Relaxed structures from a DFT study of NH3 adsorbed on bare Ge(100), with buckled dimers (p(2×2))

They can include metastable forms and reference structures, such as a clean host or a free molecule. Learned potentials proposed many of the starting structures, and made any amorphous part.

A slab (Ge56H19N), relaxed in r2SCAN+rVV10 with the first 32 atoms held:
76
Lattice="11.3135 0 0 0 11.3135 0 0 0 27" pbc="T T F"
H 3.683 0.842 5.007
H 9.322 0.855 5
H 4.815 1.974 5.007
H 10.459 1.992 5
H 0.855 3.665 5
H 6.498 3.683 5.007
H 1.992 4.802 5
H 7.63 4.815 5.007
H 3.665 6.511 5
H 9.34 6.498 5.007
H 4.802 7.649 5
H 10.472 7.63 5.007
H 0.842 9.34 5.007
H 6.511 9.322 5
H 1.974 10.472 5.007
H 7.649 10.459 5
Ge 2.828 0 5.938
Ge 8.485 0 5.938
Ge 0 2.828 5.938
Ge 5.657 2.828 5.938
Ge 2.828 5.657 5.938
Ge 8.485 5.657 5.938
Ge 0 8.485 5.938
Ge 5.657 8.485 5.938
Ge 1.414 1.414 7.353
Ge 7.071 1.414 7.353
Ge 4.243 4.243 7.353
Ge 9.899 4.243 7.353
Ge 1.414 7.071 7.353
Ge 7.071 7.071 7.353
Ge 4.243 9.899 7.353
Ge 9.899 9.899 7.353
Ge 11.303 0.011 8.761
Ge 8.529 2.785 8.76
Ge 2.784 2.871 8.761
Ge 0.013 5.648 8.757
Ge 5.649 5.665 8.761
Ge 2.871 8.443 8.76
Ge 8.442 8.529 8.762
Ge 5.666 11.3 8.757
Ge 4.225 1.43 10.075
Ge 7.093 4.22 10.081
Ge 9.883 7.088 10.076
Ge 1.434 9.88 10.082
Ge 9.919 1.394 10.267
Ge 1.387 4.261 10.264
Ge 4.261 7.052 10.261
Ge 7.052 9.926 10.264
Ge 2.822 0.007 11.466
Ge 5.64 2.83 11.451
Ge 8.482 5.673 11.453
Ge 11.306 8.491 11.465
Ge 8.474 0.016 11.731
Ge 11.297 2.84 11.732
Ge 2.823 5.657 11.714
Ge 5.657 8.49 11.715
Ge 4.232 4.087 13.011
Ge 7.226 7.083 13.014
Ge 1.562 1.452 13.066
Ge 7.093 1.598 13.064
Ge 9.715 4.22 13.065
Ge 1.435 7.222 13.052
Ge 9.863 9.752 13.065
Ge 4.091 9.879 13.053
Ge 4.957 0.711 13.83
Ge 10.602 6.356 13.83
Ge 0.694 10.621 13.864
Ge 6.266 5.047 14.01
Ge 3.282 2.408 14.641
Ge 8.907 8.033 14.642
Ge 8.018 3.295 14.697
Ge 2.393 8.92 14.653
H 4.858 6.466 15.742
N 5.559 5.742 15.88
H 5.135 4.979 16.402
H 6.322 6.133 16.426

A slab (Ge56H19N), relaxed in r2SCAN+rVV10 with the first 32 atoms held:
76
Lattice="11.3135 0 0 0 11.3135 0 0 0 27" pbc="T T F"
H 3.683 0.842 5.007
H 9.322 0.855 5
H 4.815 1.974 5.007
H 10.459 1.992 5
H 0.855 3.665 5
H 6.498 3.683 5.007
H 1.992 4.802 5
H 7.63 4.815 5.007
H 3.665 6.511 5
H 9.34 6.498 5.007
H 4.802 7.649 5
H 10.472 7.63 5.007
H 0.842 9.34 5.007
H 6.511 9.322 5
H 1.974 10.472 5.007
H 7.649 10.459 5
Ge 2.828 0 5.938
Ge 8.485 0 5.938
Ge 0 2.828 5.938
Ge 5.657 2.828 5.938
Ge 2.828 5.657 5.938
Ge 8.485 5.657 5.938
Ge 0 8.485 5.938
Ge 5.657 8.485 5.938
Ge 1.414 1.414 7.353
Ge 7.071 1.414 7.353
Ge 4.243 4.243 7.353
Ge 9.899 4.243 7.353
Ge 1.414 7.071 7.353
Ge 7.071 7.071 7.353
Ge 4.243 9.899 7.353
Ge 9.899 9.899 7.353
Ge 11.303 0.011 8.761
Ge 8.529 2.785 8.76
Ge 2.784 2.871 8.761
Ge 0.013 5.648 8.757
Ge 5.649 5.665 8.761
Ge 2.871 8.443 8.76
Ge 8.442 8.529 8.762
Ge 5.666 11.3 8.757
Ge 4.225 1.43 10.075
Ge 7.093 4.22 10.081
Ge 9.882 7.088 10.076
Ge 1.433 9.88 10.082
Ge 9.919 1.394 10.267
Ge 1.387 4.261 10.264
Ge 4.261 7.052 10.261
Ge 7.052 9.926 10.264
Ge 2.822 0.007 11.466
Ge 5.64 2.83 11.451
Ge 8.482 5.673 11.453
Ge 11.306 8.491 11.466
Ge 8.474 0.016 11.731
Ge 11.297 2.84 11.731
Ge 2.823 5.657 11.715
Ge 5.657 8.49 11.716
Ge 4.231 4.086 13.011
Ge 7.225 7.082 13.014
Ge 1.561 1.452 13.066
Ge 7.093 1.597 13.063
Ge 9.716 4.221 13.064
Ge 1.435 7.222 13.053
Ge 9.863 9.752 13.066
Ge 4.091 9.879 13.052
Ge 4.957 0.711 13.83
Ge 10.602 6.357 13.83
Ge 0.694 10.621 13.865
Ge 6.266 5.045 14.009
Ge 3.282 2.407 14.641
Ge 8.906 8.033 14.642
Ge 8.019 3.293 14.695
Ge 2.394 8.92 14.653
H 4.857 6.452 15.751
N 5.564 5.732 15.883
H 5.147 4.966 16.405
H 6.327 6.126 16.425
